Relaxed structures from a DFT study of O on Te's site at the intrinsic stacking fault on (111) in ZnTe (F-43m)

They can include metastable forms and reference structures, such as a clean host or a free molecule. Learned potentials proposed many of the starting structures, and made any amorphous part.

A guest at one site (OTe95Zn96), relaxed in r2SCAN:
192
Lattice="12.9704 -7.4884 0 0 14.9769 0 0 0 28.2747" pbc="T T T"
Te 10.804 -3.744 2.623
Te 4.319 -0.004 2.631
Te 8.644 -0.004 2.632
Te 12.968 0.003 2.635
Te 2.156 3.742 2.631
Te 6.478 3.74 2.631
Te 10.805 3.743 2.636
Te 4.318 7.488 2.632
Te 8.644 7.486 2.636
Te 12.967 7.487 2.629
Te 2.16 11.228 2.623
Te 6.486 11.229 2.635
Zn 8.651 -4.995 3.526
Zn 12.964 -4.993 3.518
Zn 6.482 -1.25 3.52
Zn 10.809 -1.251 3.521
Zn 4.318 2.493 3.521
Zn 8.642 2.493 3.519
Zn 2.158 6.239 3.52
Zn 6.48 6.237 3.519
Zn 10.809 6.24 3.523
Zn -0.001 9.989 3.526
Zn 4.322 9.986 3.521
Zn 2.158 13.724 3.518
Te 8.666 -4.997 6.179
Te 2.166 -1.246 6.171
Te 6.491 -1.248 6.17
Te 10.821 -1.249 6.172
Te 0.004 2.498 6.171
Te 4.325 2.497 6.172
Te 8.646 2.494 6.169
Te 2.165 6.245 6.169
Te 6.483 6.241 6.169
Te 10.816 6.244 6.173
Te 0.006 10.003 6.179
Te 4.329 9.995 6.172
Zn 10.816 1.252 7.049
Zn 8.651 4.995 7.046
Zn 6.493 8.741 7.049
Zn 10.829 -6.246 7.085
Zn 4.329 -2.485 7.071
Zn 8.656 -2.496 7.052
Zn 2.164 1.249 7.057
Zn 6.484 1.245 7.063
Zn 0.013 4.991 7.071
Zn 4.321 4.993 7.063
Zn 2.167 8.743 7.052
Zn 0.006 12.5 7.085
Te 10.852 -6.25 9.743
Te 4.33 -2.469 9.724
Te 8.66 -2.493 9.699
Te 6.485 1.248 9.714
Te 2.172 1.254 9.712
Te 10.825 1.255 9.697
Te 0.027 4.984 9.724
Te 4.323 4.992 9.714
Te 8.661 5 9.691
Te 2.171 8.746 9.699
Te 6.5 8.747 9.697
Te 0.013 12.523 9.743
Zn 6.491 -3.732 10.589
Zn 10.82 -3.742 10.594
Zn 4.314 0.03 10.649
Zn 8.66 0.007 10.579
Zn 2.183 3.721 10.649
Zn 6.501 3.753 10.576
Zn 10.823 3.753 10.585
Zn 0.014 7.487 10.589
Zn 4.336 7.496 10.579
Zn 8.662 7.497 10.585
Zn 2.17 11.241 10.594
Zn 0.056 0.032 10.727
Te 6.487 -3.725 13.246
Te 10.82 -3.745 13.248
Te 8.673 0.009 13.233
Te 6.506 3.756 13.225
Te 10.826 3.758 13.242
Te 0.018 7.48 13.246
Te 4.344 7.507 13.233
Te 8.668 7.496 13.242
Te 2.167 11.243 13.248
Te 4.315 0.043 13.322
Te 2.194 3.715 13.322
Te 0.166 0.096 13.417
Zn 10.857 -6.263 14.094
Zn 4.324 -2.478 14.148
Zn 8.658 -2.487 14.124
Zn 6.521 1.261 14.125
Zn 10.833 1.253 14.128
Zn 0.016 4.983 14.148
Zn 4.353 5.017 14.125
Zn 8.656 4.998 14.124
Zn 2.175 8.742 14.124
Zn 6.502 8.755 14.128
Zn 0.005 12.534 14.094
Zn 2.381 1.375 14.67
O 2.627 1.516 16.595
Te 10.752 -6.206 16.769
Te 8.634 -2.501 16.78
Te 4.246 -2.324 16.787
Te 10.814 1.181 16.783
Te 6.452 1.272 16.768
Te 0.11 4.839 16.787
Te 4.328 4.952 16.768
Te 8.667 5.004 16.782
Te 2.151 8.728 16.78
Te 6.43 8.775 16.783
Te 0.001 12.414 16.769
Zn 3.986 0.378 17.397
Zn 2.32 3.263 17.397
Zn 6.407 -3.665 17.648
Zn 6.507 3.757 17.649
Zn 0.03 7.381 17.648
Zn 10.828 -3.698 17.676
Zn 8.599 -0.005 17.659
Zn 10.791 3.678 17.669
Zn 4.295 7.45 17.659
Zn 8.581 7.506 17.669
Zn 2.212 11.226 17.676
Zn 12.496 7.214 17.84
Te 4.237 0.044 20.134
Te 2.156 3.647 20.134
Te 10.782 -3.749 20.314
Te 8.61 -0.005 20.303
Te 12.952 -0.04 20.293
Te 6.459 3.729 20.305
Te 10.789 3.719 20.314
Te 4.301 7.459 20.303
Te 8.615 7.484 20.314
Te 2.144 11.212 20.314
Te 6.441 11.236 20.293
Te 12.948 7.475 20.358
Zn 6.392 -1.216 21.101
Zn 2.143 6.144 21.101
Zn 2.193 -1.262 21.167
Zn 10.774 -1.252 21.192
Zn 0.004 2.53 21.167
Zn 4.277 2.469 21.175
Zn 8.611 2.487 21.195
Zn 12.954 2.461 21.184
Zn 6.46 6.214 21.195
Zn 10.759 6.212 21.212
Zn 4.302 9.956 21.192
Zn 8.608 9.988 21.184
Te 12.958 -5.001 23.818
Te 10.785 -1.255 23.838
Te 6.438 -1.244 23.776
Te 4.303 2.484 23.821
Te 8.627 2.485 23.843
Te 12.956 2.475 23.832
Te 2.142 6.197 23.776
Te 6.466 6.229 23.843
Te 4.306 9.967 23.838
Te 8.622 9.982 23.832
Te 2.148 13.723 23.818
Te 10.786 6.227 23.85
Zn 8.602 -2.488 24.694
Zn 12.954 -2.506 24.712
Zn 2.148 1.24 24.716
Zn 6.46 1.233 24.713
Zn 10.79 1.239 24.727
Zn 4.298 4.978 24.713
Zn 8.622 4.978 24.734
Zn 12.962 4.977 24.71
Zn 2.147 8.693 24.694
Zn 6.468 8.725 24.727
Zn 10.791 8.737 24.71
Zn 4.307 12.472 24.712
Te 8.626 -2.496 27.351
Te 12.959 -2.501 27.363
Te 2.15 1.241 27.365
Te 6.471 1.239 27.364
Te 10.798 1.242 27.375
Te 4.308 4.984 27.364
Te 8.635 4.985 27.38
Te 12.962 4.984 27.362
Te 2.151 8.718 27.351
Te 6.475 8.73 27.375
Te 10.798 8.733 27.362
Te 4.313 12.473 27.363
Zn 10.791 -3.744 28.244
Zn 2.153 11.217 28.244
Zn 4.311 -0.008 28.256
Zn 8.634 -0.006 28.256
Zn 12.962 -0.006 28.258
Zn 2.148 3.737 28.256
Zn 6.469 3.735 28.255
Zn 10.801 3.739 28.26
Zn 4.312 7.48 28.256
Zn 8.639 7.485 28.26
Zn 12.959 7.482 28.253
Zn 6.476 11.228 28.258

A guest at one site (OTe95Zn96), relaxed in r2SCAN:
192
Lattice="12.9704 -7.4884 0 0 14.9769 0 0 0 28.2747" pbc="T T T"
Te 12.966 -7.486 2.63
Te 6.484 -3.742 2.635
Te 10.803 -3.741 2.622
Te 4.32 0.002 2.63
Te 8.645 0 2.635
Te 12.968 0.005 2.635
Te 2.158 3.747 2.63
Te 6.483 3.747 2.622
Te 10.802 3.746 2.635
Te 4.318 7.493 2.635
Te 8.641 7.489 2.635
Te 2.158 11.233 2.622
Zn 8.648 -4.992 3.525
Zn 12.964 -4.988 3.517
Zn 6.481 -1.245 3.522
Zn 10.809 -1.249 3.525
Zn 4.322 2.5 3.517
Zn 8.639 2.497 3.525
Zn 12.967 2.504 3.525
Zn 2.158 6.242 3.522
Zn 6.477 6.24 3.525
Zn 10.805 6.243 3.522
Zn 4.319 9.992 3.525
Zn 2.158 13.729 3.517
Te 8.653 -4.996 6.179
Te 12.967 -4.99 6.172
Te 10.816 -1.251 6.179
Te 2.159 -1.247 6.172
Te 6.483 -1.246 6.174
Te 4.321 2.499 6.172
Te 8.635 2.493 6.179
Te 12.967 2.509 6.179
Te 2.159 6.243 6.174
Te 6.473 6.237 6.179
Te 10.805 6.242 6.174
Te 4.321 9.997 6.179
Zn 10.816 -6.246 7.079
Zn 4.322 -2.481 7.079
Zn 8.647 -2.495 7.057
Zn 6.472 1.243 7.079
Zn 2.159 1.25 7.05
Zn 10.806 1.25 7.056
Zn 0.009 4.989 7.079
Zn 4.309 4.989 7.079
Zn 8.642 4.993 7.057
Zn 12.967 5.007 7.079
Zn 2.159 8.741 7.057
Zn 6.483 8.739 7.057
Te 10.832 -6.25 9.736
Te 4.319 -2.469 9.735
Te 8.644 -2.494 9.705
Te 2.161 1.249 9.71
Te 6.46 1.239 9.735
Te 10.807 1.249 9.707
Te 0.02 4.978 9.736
Te 4.301 4.978 9.736
Te 8.648 4.995 9.705
Te 2.16 8.736 9.705
Te 6.484 8.738 9.707
Te 0.002 12.509 9.736
Zn 6.478 -3.74 10.597
Zn 10.805 -3.742 10.592
Zn 8.641 0.005 10.597
Zn 12.969 -0.005 10.597
Zn 6.486 3.747 10.592
Zn 10.813 3.748 10.597
Zn 4.323 7.483 10.597
Zn 8.651 7.494 10.597
Zn 2.161 11.231 10.592
Zn 0.039 0.024 10.683
Zn 4.284 0.024 10.683
Zn 2.161 3.7 10.683
Te 10.8 -3.739 13.242
Te 6.493 3.749 13.242
Te 2.162 11.224 13.242
Te 8.635 0.01 13.254
Te 12.968 -0.015 13.254
Te 10.823 3.75 13.254
Te 4.325 7.473 13.254
Te 8.659 7.499 13.254
Te 6.471 11.238 13.254
Te 0.078 0.045 13.376
Te 4.245 0.045 13.375
Te 2.162 3.655 13.376
Zn 10.82 -6.23 14.148
Zn 8.639 -2.492 14.129
Zn 12.967 -2.511 14.148
Zn 10.809 1.248 14.142
Zn 6.473 1.258 14.147
Zn 4.326 4.978 14.149
Zn 8.654 4.997 14.129
Zn 2.161 8.728 14.129
Zn 6.485 8.736 14.142
Zn 0.014 12.485 14.148
Zn 4.31 12.486 14.148
Zn 2.161 1.248 14.679
Te 10.955 -6.234 16.791
Te 8.629 -2.486 16.782
Te 4.244 -2.372 16.79
O 2.162 1.248 16.777
Te 10.808 1.248 16.795
Te 6.338 1.255 16.79
Te 0.068 4.863 16.791
Te 4.255 4.863 16.791
Te 8.664 5.003 16.783
Te 2.161 8.717 16.783
Te 6.485 8.737 16.795
Te 0.078 12.605 16.791
Zn 0.451 0.261 17.473
Zn 3.873 0.261 17.472
Zn 2.161 3.224 17.472
Zn 6.427 -3.693 17.653
Zn 10.8 -3.739 17.654
Zn 8.573 0.024 17.653
Zn 6.493 3.75 17.654
Zn 10.866 3.795 17.653
Zn 0.015 7.414 17.653
Zn 4.308 7.414 17.653
Zn 8.72 7.513 17.653
Zn 2.161 11.224 17.654
Te 0.073 0.043 20.169
Te 4.247 0.043 20.169
Te 2.16 3.659 20.169
Te 10.809 -3.745 20.305
Te 8.629 0.015 20.296
Te 12.964 -0.021 20.296
Te 6.482 3.744 20.306
Te 10.828 3.751 20.296
Te 4.327 7.468 20.296
Te 8.662 7.504 20.296
Te 2.16 11.235 20.305
Te 6.463 11.24 20.296
Zn 6.427 -1.215 21.101
Zn 2.16 6.175 21.102
Zn 10.864 6.274 21.101
Zn 8.641 -4.974 21.181
Zn 10.79 -1.252 21.181
Zn 2.16 -1.227 21.175
Zn 0.017 2.486 21.175
Zn 4.304 2.486 21.175
Zn 8.65 2.514 21.182
Zn 6.501 6.236 21.181
Zn 0.011 9.973 21.182
Zn 4.309 9.973 21.182
Te 8.637 -4.985 23.831
Te 2.159 -1.243 23.82
Te 6.455 -1.231 23.774
Te 10.797 -1.244 23.83
Te 0 2.496 23.82
Te 4.318 2.496 23.82
Te 8.651 2.503 23.831
Te 2.159 6.21 23.775
Te 6.491 6.244 23.831
Te 10.833 6.257 23.775
Te -0.001 9.977 23.831
Te 4.319 9.977 23.831
Zn 10.806 -6.238 24.705
Zn 4.319 -2.494 24.705
Zn 8.618 -2.48 24.692
Zn 12.967 -2.496 24.705
Zn 2.159 1.25 24.716
Zn 10.806 1.249 24.722
Zn 6.481 1.25 24.705
Zn 4.321 4.992 24.705
Zn 8.67 5.009 24.692
Zn 12.969 4.994 24.705
Zn 2.159 8.708 24.693
Zn 6.482 8.738 24.722
Te 10.804 -6.239 27.358
Te 4.32 -2.494 27.358
Te 8.633 -2.488 27.351
Te 12.967 -2.493 27.358
Te 6.482 1.249 27.358
Te 2.158 1.25 27.366
Te 10.805 1.25 27.372
Te 4.319 4.995 27.358
Te 8.653 5 27.351
Te 12.965 4.994 27.358
Te 2.158 8.727 27.351
Te 6.481 8.738 27.372
Zn 10.798 -3.739 28.239
Zn 6.487 3.75 28.239
Zn 2.158 11.228 28.24
Zn 12.965 -7.487 28.252
Zn 6.48 -3.741 28.256
Zn 4.32 0.002 28.252
Zn 8.641 0.002 28.256
Zn 12.967 0.001 28.256
Zn 2.158 3.748 28.252
Zn 10.805 3.748 28.256
Zn 4.318 7.489 28.256
Zn 8.645 7.49 28.256

A guest at one site (OTe95Zn96), relaxed in r2SCAN:
192
Lattice="12.9704 -7.4884 0 0 14.9769 0 0 0 28.2747" pbc="T T T"
Te 6.49 -3.748 2.635
Te 10.8 -3.739 2.628
Te 4.327 -0.002 2.622
Te 8.653 -0.002 2.635
Te 2.162 3.748 2.622
Te 6.495 3.75 2.628
Te 10.804 3.741 2.635
Te 0 7.495 2.635
Te 4.324 7.495 2.635
Te 8.642 7.486 2.635
Te 12.967 7.487 2.622
Te 2.162 11.222 2.628
Zn 12.962 -4.987 3.48
Zn 6.49 -1.25 3.512
Zn 10.817 -1.246 3.532
Zn 4.333 2.501 3.48
Zn 8.645 2.489 3.531
Zn 12.965 2.502 3.531
Zn 2.162 6.245 3.512
Zn 6.478 6.242 3.531
Zn 10.805 6.238 3.512
Zn 4.329 9.99 3.531
Zn 8.649 9.977 3.531
Zn 2.162 13.719 3.48
Te 12.93 -4.969 6.146
Te 4.364 2.52 6.146
Te 2.162 13.682 6.146
Te 6.491 -1.251 6.158
Te 10.821 -1.251 6.181
Te 8.639 2.487 6.181
Te 12.967 2.508 6.181
Te 2.162 6.247 6.158
Te 6.474 6.238 6.181
Te 10.804 6.237 6.158
Te 4.327 9.996 6.181
Te 8.655 9.976 6.181
Zn 2.162 1.248 6.53
Zn 4.352 -2.492 7.095
Zn 8.651 -2.498 7.052
Zn 6.496 1.222 7.095
Zn 10.809 1.248 7.074
Zn 0.018 5.015 7.095
Zn 4.307 5.015 7.095
Zn 8.643 4.99 7.052
Zn 12.943 4.996 7.095
Zn 2.162 8.741 7.052
Zn 6.486 8.737 7.074
Zn 10.798 8.711 7.095
Te 10.986 -6.254 9.717
Te 8.629 -2.486 9.689
Te 4.247 -2.336 9.717
Te 6.308 1.234 9.717
Te 10.809 1.248 9.713
Te 0.101 4.846 9.717
Te 4.223 4.846 9.717
Te 8.665 5.003 9.689
Te 2.162 8.716 9.689
Te 6.485 8.737 9.713
Te 0.076 12.642 9.717
O 2.162 1.248 10.188
Zn 10.81 -3.745 10.537
Zn 6.484 3.744 10.537
Zn 2.162 11.234 10.537
Zn 6.417 -3.683 10.562
Zn 8.56 0.029 10.562
Zn 0.502 0.29 10.556
Zn 3.822 0.29 10.556
Zn 2.162 3.166 10.556
Zn 10.878 3.805 10.562
Zn 0.018 7.399 10.562
Zn 4.305 7.399 10.562
Zn 8.734 7.518 10.562
Te 6.467 -3.734 13.218
Te 10.798 -3.738 13.207
Te 0.05 0.029 13.209
Te 4.273 0.029 13.209
Te 8.629 0.011 13.218
Te 2.162 3.686 13.209
Te 6.496 3.751 13.207
Te 10.827 3.755 13.218
Te 0 7.467 13.218
Te 4.324 7.467 13.218
Te 8.665 7.499 13.218
Te 2.162 11.22 13.207
Zn 10.838 -6.234 14.093
Zn 4.303 -2.473 14.093
Zn 8.638 -2.491 14.103
Zn 10.808 1.248 14.095
Zn 6.455 1.255 14.093
Zn 0.009 4.963 14.093
Zn 4.314 4.963 14.093
Zn 8.656 4.997 14.103
Zn 2.162 8.726 14.103
Zn 6.485 8.737 14.095
Zn 0.02 12.504 14.093
Zn 2.161 1.248 14.224
Te 10.816 -6.242 16.758
Te 4.322 -2.489 16.758
Te 8.648 -2.496 16.761
Te 2.162 1.248 16.848
Te 6.479 1.246 16.758
Te 10.809 1.248 16.757
Te 0.005 4.988 16.758
Te 4.319 4.988 16.758
Te 8.646 4.992 16.761
Te 2.162 8.738 16.762
Te 6.485 8.737 16.757
Te 0.002 12.488 16.758
Zn 6.482 -3.742 17.644
Zn 10.813 -3.746 17.646
Zn 8.644 0.002 17.644
Zn 6.482 3.742 17.646
Zn 10.812 3.746 17.644
Zn 0 7.485 17.644
Zn 4.324 7.485 17.644
Zn 8.65 7.491 17.644
Zn 2.162 11.238 17.646
Zn 4.335 -0.006 17.677
Zn 2.162 3.757 17.677
Zn 12.959 7.482 17.677
Te 6.485 -3.744 20.296
Te 10.809 -3.744 20.297
Te 4.329 -0.003 20.321
Te 8.647 0 20.296
Te 6.485 3.744 20.297
Te 10.809 3.744 20.296
Te 2.162 3.751 20.321
Te 0 7.489 20.296
Te 4.324 7.489 20.296
Te 8.647 7.489 20.296
Te 12.965 7.485 20.321
Te 2.162 11.233 20.297
Zn 8.647 -4.993 21.18
Zn 12.968 -4.99 21.19
Zn 6.492 -1.252 21.19
Zn 10.809 -1.248 21.18
Zn 4.327 2.498 21.19
Zn 8.647 2.496 21.18
Zn 2.162 6.249 21.19
Zn 6.485 6.241 21.18
Zn 10.802 6.236 21.19
Zn 0 9.985 21.18
Zn 4.324 9.985 21.18
Zn 2.162 13.726 21.19
Te 8.647 -4.992 23.833
Te 12.968 -4.991 23.841
Te 6.488 -1.25 23.84
Te 10.809 -1.248 23.833
Te 4.326 2.498 23.841
Te 8.648 2.496 23.833
Te 2.162 6.244 23.84
Te 6.486 6.241 23.833
Te 10.806 6.239 23.84
Te 0 9.984 23.833
Te 4.324 9.984 23.833
Te 2.162 13.726 23.841
Zn 4.326 -2.498 24.72
Zn 8.65 -2.497 24.72
Zn 2.162 1.248 24.716
Zn 6.488 1.248 24.72
Zn 10.809 1.248 24.717
Zn -0.001 4.995 24.72
Zn 4.325 4.995 24.72
Zn 8.645 4.991 24.72
Zn 12.969 4.99 24.72
Zn 2.162 8.74 24.72
Zn 6.486 8.737 24.717
Zn 10.806 8.736 24.72
Te 8.646 -2.496 27.371
Te 12.969 -2.493 27.372
Te 2.162 1.248 27.367
Te 6.489 1.248 27.372
Te 10.809 1.248 27.369
Te 4.326 4.996 27.372
Te 8.648 4.993 27.371
Te 12.969 4.989 27.372
Te 2.162 8.736 27.371
Te 6.486 8.737 27.369
Te 10.805 8.737 27.372
Te 4.326 12.478 27.372
Zn -0.001 -0.001 28.245
Zn 4.325 -0.001 28.245
Zn 2.162 3.746 28.245
Zn 6.488 -3.747 28.259
Zn 10.807 -3.743 28.251
Zn 8.651 0 28.259
Zn 6.487 3.745 28.251
Zn 10.807 3.742 28.259
Zn -0.001 7.492 28.259
Zn 4.325 7.492 28.259
Zn 8.644 7.488 28.259
Zn 2.162 11.231 28.251

A guest at one site (OTe95Zn96), relaxed in r2SCAN:
192
Lattice="12.9704 -7.4884 0 0 14.9769 0 0 0 28.2747" pbc="T T T"
Zn 10.836 -3.749 0.03
Zn 0.015 0.008 0.01
Zn 4.328 0.003 0.007
Zn 2.167 3.747 0.007
Zn 6.486 3.744 0.007
Zn 2.171 11.258 0.03
Te 6.508 -3.737 2.64
Te 8.668 0.001 2.64
Te 10.824 3.752 2.629
Te 0.018 7.505 2.64
Te 4.334 7.506 2.64
Te 8.662 7.498 2.629
Te 10.867 -3.758 2.689
Te 0.023 0.013 2.666
Te 4.338 0.01 2.66
Te 6.487 3.745 2.659
Te 2.177 3.752 2.659
Te 2.179 11.29 2.689
Zn 8.672 -4.983 3.522
Zn 6.504 -1.242 3.532
Zn 10.833 -1.245 3.526
Zn 8.665 2.502 3.513
Zn 10.822 6.248 3.509
Zn 2.176 6.254 3.531
Zn 6.499 6.253 3.513
Zn 0.02 10.002 3.522
Zn 4.338 10.004 3.526
Zn 2.181 -1.183 3.631
Zn 0.066 2.48 3.631
Zn 4.323 2.496 3.565
Te 8.68 -4.983 6.17
Te 6.492 -1.236 6.174
Te 10.837 -1.245 6.173
Te 4.33 2.5 6.219
Te 8.684 2.506 6.159
Te 2.175 6.24 6.174
Te 10.825 6.25 6.155
Te 6.512 6.268 6.159
Te 0.025 10.008 6.17
Te 4.34 10.008 6.173
Te 2.189 -1.105 6.308
Te 0.137 2.449 6.309
Zn 10.863 -6.227 7.007
Zn 8.659 -2.478 7.034
Zn 6.519 1.278 7.036
Zn 4.367 5.006 7.036
Zn 8.662 5.001 7.036
Zn 2.183 8.737 7.034
Zn 0.039 12.521 7.007
Zn 4.311 -2.481 7.067
Zn 10.837 1.254 7.05
Zn 0.007 4.974 7.067
Zn 6.505 8.759 7.05
Zn 2.321 1.34 7.601
O 2.588 1.494 9.526
Te 8.639 -2.508 9.683
Te 4.252 -2.328 9.701
Te 10.812 1.178 9.697
Te 6.44 1.26 9.67
Te 0.11 4.846 9.701
Te 4.311 4.947 9.67
Te 12.962 4.937 9.673
Te 8.662 5.001 9.683
Te 2.148 8.735 9.683
Te 6.426 8.775 9.697
Te 10.756 8.758 9.673
Zn 3.972 0.369 10.309
Zn 2.305 3.256 10.308
Zn 6.497 3.751 10.532
Zn 6.415 -3.662 10.567
Zn 10.83 -3.713 10.581
Zn 8.593 -0.015 10.566
Zn 10.787 3.677 10.576
Zn 0.036 7.387 10.567
Zn 4.283 7.449 10.566
Zn 8.578 7.503 10.576
Zn 2.2 11.236 10.581
Zn 12.512 7.224 10.766
Te 4.242 0.034 13.06
Te 2.15 3.658 13.06
Te 10.781 -3.756 13.23
Te 8.602 -0.012 13.221
Te 12.951 -0.037 13.223
Te 6.472 3.737 13.198
Te 10.781 3.716 13.231
Te 4.291 7.455 13.221
Te 8.609 7.479 13.231
Te 2.137 11.214 13.23
Te 6.443 11.235 13.222
Te 12.947 7.475 13.292
Zn 8.612 -2.503 14.115
Zn 4.283 -2.444 14.06
Zn 6.404 1.232 14.055
Zn 10.778 1.211 14.115
Zn 2.198 1.27 14.142
Zn 0.025 4.932 14.06
Zn 4.269 4.931 14.056
Zn 12.942 4.949 14.137
Zn 8.618 4.976 14.123
Zn 2.138 8.71 14.115
Zn 6.438 8.729 14.115
Zn 10.757 8.734 14.137
Te 12.967 -2.52 16.734
Te 6.447 1.23 16.73
Te 4.289 4.969 16.73
Te 4.301 12.491 16.734
Te 8.627 -2.51 16.77
Te 2.134 1.232 16.782
Te 10.786 1.227 16.771
Te 8.621 4.978 16.776
Te 12.945 4.973 16.786
Te 2.14 8.727 16.77
Te 6.455 8.727 16.771
Te 10.779 8.724 16.786
Zn 8.609 -0.009 17.647
Zn 12.953 -0.026 17.648
Zn 6.448 3.722 17.636
Zn 4.297 7.461 17.647
Zn 6.454 11.232 17.648
Zn 10.801 -3.747 17.652
Zn 4.305 -0.01 17.665
Zn 2.144 3.733 17.665
Zn 10.78 3.722 17.668
Zn 8.613 7.475 17.668
Zn 12.941 7.472 17.669
Zn 2.156 11.228 17.652
Te 10.8 -3.748 20.302
Te 4.313 -0.007 20.312
Te 8.628 -0.006 20.299
Te 12.958 -0.011 20.3
Te 2.15 3.739 20.312
Te 6.467 3.734 20.291
Te 10.794 3.735 20.314
Te 4.309 7.475 20.299
Te 8.631 7.48 20.314
Te 12.957 7.481 20.315
Te 2.155 11.227 20.302
Te 6.469 11.228 20.3
Zn 12.959 -4.996 21.197
Zn 6.475 -1.257 21.201
Zn 10.794 -1.251 21.19
Zn 4.313 2.49 21.197
Zn 8.627 2.488 21.191
Zn 12.963 2.487 21.188
Zn 2.149 6.236 21.201
Zn 6.468 6.227 21.191
Zn 10.795 6.232 21.202
Zn 4.313 9.973 21.19
Zn 8.635 9.983 21.188
Zn 2.152 13.721 21.197
Te 8.647 -4.994 23.841
Te 10.806 -1.25 23.841
Te -0.001 2.496 23.847
Te 4.321 2.495 23.848
Te 8.64 2.493 23.842
Te 6.479 6.236 23.842
Te -0.001 9.985 23.841
Te 4.321 9.983 23.841
Te 2.161 13.727 23.847
Te 6.487 -1.253 23.853
Te 2.158 6.245 23.853
Te 10.805 6.238 23.852
Zn 10.809 -6.24 24.737
Zn 8.653 -2.501 24.743
Zn 12.968 -2.496 24.737
Zn 2.161 1.247 24.736
Zn 6.482 1.245 24.739
Zn 10.807 1.248 24.725
Zn 4.319 4.991 24.739
Zn 8.64 4.988 24.732
Zn 2.16 8.744 24.742
Zn 6.484 8.735 24.725
Zn 0.001 12.481 24.737
Zn 4.323 12.478 24.737
Te 10.822 -6.237 27.389
Te 4.333 -2.491 27.389
Te 8.671 -2.502 27.395
Te 6.491 1.248 27.389
Te 2.171 1.253 27.387
Te 10.815 1.252 27.374
Te 0.009 4.998 27.389
Te 4.326 4.997 27.389
Te 8.646 4.992 27.382
Te 6.492 8.74 27.374
Te 2.169 8.761 27.395
Te 0.01 12.49 27.389
Zn 6.499 -3.741 28.267
Zn 8.658 0 28.267
Zn 10.816 3.749 28.257
Zn 0.01 7.499 28.266
Zn 4.329 7.498 28.267
Zn 8.655 7.492 28.257
